Relaxed crystal structures

Zr2TcCu (Fm-3m), relaxed in r2SCAN:
{"group": "Fm-3m", "cell": {"a": 6.548}, "sites": [["Zr", "8c", 0.25, 0.25, 0.25], ["Tc", "4a", 0, 0, 0], ["Cu", "4b", 0.5, 0.5, 0.5]]}

MgZr (P4/mmm), relaxed in r2SCAN:
{"group": "P4/mmm", "cell": {"a": 3.127, "c": 4.591}, "sites": [["Zr", "1a", 0, 0, 0], ["Mg", "1d", 0.5, 0.5, 0.5]]}

Zr2RuOs (Fm-3m), relaxed in r2SCAN:
{"group": "Fm-3m", "cell": {"a": 6.533}, "sites": [["Zr", "8c", 0.25, 0.25, 0.25], ["Ru", "4a", 0, 0, 0], ["Os", "4b", 0.5, 0.5, 0.5]]}
